Relaxed crystal structures

Ba9Y2Si6O24 (R-3), relaxed in r2SCAN:
{"group": "R-3", "cell": {"a": 10.039, "c": 22.222}, "sites": [["Ba", "3a", 0, 0, 0], ["Ba", "6c", 0, 0, 0.3374], ["Ba", "18f", 0.0034, 0.3061, 0.5575], ["Y", "6c", 0, 0, 0.1642], ["Si", "18f", 0.0049, 0.3531, 0.4067], ["O", "18f", 0.0032, 0.1952, 0.4254], ["O", "18f", 0.0073, 0.1823, 0.7778], ["O", "18f", 0.0069, 0.8275, 0.8987], ["O", "18f", 0.0253, 0.3974, 0.3366]]}

ZrSiO4 (I41/amd), relaxed in PBE0:
{"group": "I4_1/amd", "origin": 2, "cell": {"a": 6.615, "c": 5.969}, "sites": [["Zr", "4a", 0, 0.75, 0.125], ["Si", "4b", 0, 0.25, 0.375], ["O", "16h", 0, 0.0663, 0.1951]]}

AgAlSi3O8 (P-1), relaxed in r2SCAN:
{"group": "P-1", "cell": {"a": 7.18, "b": 7.504, "c": 7.762, "alpha": 114.36, "beta": 108.44, "gamma": 99.65}, "sites": [["Ag", "2i", 0.1583, 0.2852, 0.2653], ["Al", "2i", 0.2044, 0.8412, 0.1758], ["Si", "2i", 0.24, 0.1877, 0.8182], ["Si", "2i", 0.3094, 0.5874, 0.8043], ["Si", "2i", 0.3629, 0.8064, 0.5649], ["O", "2i", 0.0379, 0.1293, 0.8571], ["O", "2i", 0.1804, 0.703, 0.9202], ["O", "2i", 0.2264, 0.339, 0.7166], ["O", "2i", 0.262, 0.9798, 0.6606], ["O", "2i", 0.2812, 0.7174, 0.3182], ["O", "2i", 0.2783, 0.6095, 0.5969], ["O", "2i", 0.3855, 0.0952, 0.3071], ["O", "2i", 0.4433, 0.3113, 0.0425]]}

NaAlSi3O8 (P-1), relaxed in r2SCAN:
{"group": "P-1", "cell": {"a": 7.174, "b": 7.428, "c": 7.714, "alpha": 115.17, "beta": 107.45, "gamma": 100.48}, "sites": [["Na", "2i", 0.1449, 0.2749, 0.252], ["Al", "2i", 0.2077, 0.8424, 0.1767], ["Si", "2i", 0.2371, 0.1824, 0.8253], ["Si", "2i", 0.3125, 0.581, 0.7998], ["Si", "2i", 0.3595, 0.7964, 0.5596], ["O", "2i", 0.0338, 0.1222, 0.8655], ["O", "2i", 0.1902, 0.7072, 0.9201], ["O", "2i", 0.2245, 0.3293, 0.7182], ["O", "2i", 0.2605, 0.9688, 0.6703], ["O", "2i", 0.2674, 0.7078, 0.3105], ["O", "2i", 0.2779, 0.5903, 0.5848], ["O", "2i", 0.3893, 0.1029, 0.3206], ["O", "2i", 0.4374, 0.3169, 0.054]]}

Rb2TiSi6O15 (Cc), relaxed in r2SCAN:
{"group": "Cc", "cell": {"a": 12.765, "b": 7.346, "c": 15.123, "beta": 105.09}, "sites": [["Rb", "4a", 0, 0.1237, 0], ["Rb", "4a", 0.0167, 0.3682, 0.3319], ["Ti", "4a", 0.283, 0.2601, 0.9274], ["Si", "4a", 0.0578, 0.1787, 0.7673], ["Si", "4a", 0.2222, 0.4315, 0.5615], ["Si", "4a", 0.2359, 0.0743, 0.2778], ["Si", "4a", 0.2871, 0.0278, 0.5906], ["Si", "4a", 0.3242, 0.4488, 0.2665], ["Si", "4a", 0.4962, 0.1022, 0.0775], ["O", "4a", 0.0443, 0.3012, 0.6762], ["O", "4a", 0.0971, 0.4997, 0.5501], ["O", "4a", 0.1057, 0.0214, 0.2498], ["O", "4a", 0.1343, 0.2765, 0.8545], ["O", "4a", 0.2164, 0.2096, 0.556], ["O", "4a", 0.2374, 0.1405, 0.027], ["O", "4a", 0.2364, 0.2968, 0.2808], ["O", "4a", 0.2694, 0.4937, 0.9811], ["O", "4a", 0.2897, 0.0074, 0.1972], ["O", "4a", 0.2975, 0.4886, 0.6608], ["O", "4a", 0.2981, 0.02, 0.8716], ["O", "4a", 0.3355, 0.3819, 0.8336], ["O", "4a", 0.4148, 0.0625, 0.5914], ["O", "4a", 0.4369, 0.2398, 0.9991], ["O", "4a", 0.441, 0.3445, 0.2892]]}

Ba9Sc2Si6O24 (R-3), relaxed in r2SCAN:
{"group": "R-3", "cell": {"a": 9.882, "c": 21.979}, "sites": [["Ba", "3a", 0, 0, 0], ["Ba", "6c", 0, 0, 0.3364], ["Ba", "18f", 0.0043, 0.3103, 0.5579], ["Sc", "6c", 0, 0, 0.1646], ["Si", "18f", 0.0054, 0.359, 0.4095], ["O", "18f", 0.0046, 0.1986, 0.4263], ["O", "18f", 0.0094, 0.1774, 0.7812], ["O", "18f", 0.01, 0.8334, 0.8944], ["O", "18f", 0.0244, 0.41, 0.3394]]}
